Relaxed structures: Fe5Ga

In Fe5Ga, the spins of the Fe atoms were started parallel, alternating in sign from one plane of Fe to the next, or absent. Indices refer to the conventional cell of the ordered crystal (C2/m). On the cubic axes of the simpler crystal in which Fe and Ga aren't told apart, (010) is of the type {110}. The atoms, the lattice and the sizes of the moments relaxed in each state.

Fe5Ga (C2/m), spins ferromagnetic, relaxed in r2SCAN (our DFT code):
{"group": "C2/m", "cell": {"a": 8.601, "b": 4.078, "c": 5.017, "beta": 125.36}, "sites": [["Fe", "2a", 0, 0, 0], ["Fe", "4i", 0.1612, 0.5, 0.9862], ["Fe", "4i", 0.1716, 0.5, 0.4964], ["Ga", "2c", 0, 0, 0.5]]}

Fe5Ga (C2/m), spins ferromagnetic, relaxed in PBEsol (GPAW):
{"group": "C2/m", "cell": {"a": 8.484, "b": 4.027, "c": 4.952, "beta": 125.18}, "sites": [["Fe", "2a", 0, 0, 0], ["Fe", "4i", 0.1602, 0.5, 0.9846], ["Fe", "4i", 0.1722, 0.5, 0.4969], ["Ga", "2c", 0, 0, 0.5]]}

Fe5Ga (C2/m), spins ferromagnetic, relaxed in LDA (our DFT code):
{"group": "C2/m", "cell": {"a": 8.341, "b": 3.915, "c": 4.837, "beta": 125.0}, "sites": [["Fe", "2a", 0, 0, 0], ["Fe", "4i", 0.1595, 0.5, 0.334], ["Fe", "4i", 0.1746, 0.5, 0.8479], ["Ga", "2c", 0, 0, 0.5]]}

Fe5Ga (C2/m), no spin, relaxed in r2SCAN (our DFT code):
{"group": "C2/m", "cell": {"a": 7.813, "b": 3.433, "c": 4.963, "beta": 108.46}, "sites": [["Fe", "2a", 0, 0, 0], ["Fe", "4i", 0.1654, 0.5, 0.3219], ["Fe", "4i", 0.1781, 0.5, 0.8491], ["Ga", "2c", 0, 0, 0.5]]}

Fe5Ga (C2/m), no spin, relaxed in PBEsol (GPAW):
{"group": "C2/m", "cell": {"a": 7.829, "b": 3.446, "c": 4.979, "beta": 108.23}, "sites": [["Fe", "2a", 0, 0, 0], ["Fe", "4i", 0.1654, 0.5, 0.3221], ["Fe", "4i", 0.1778, 0.5, 0.8493], ["Ga", "2c", 0, 0, 0.5]]}

Fe5Ga (C2/m), no spin, relaxed in LDA (our DFT code):
{"group": "C2/m", "cell": {"a": 7.711, "b": 3.394, "c": 4.905, "beta": 108.3}, "sites": [["Fe", "2a", 0, 0, 0], ["Fe", "4i", 0.1656, 0.5, 0.3221], ["Fe", "4i", 0.1774, 0.5, 0.8492], ["Ga", "2c", 0, 0, 0.5]]}
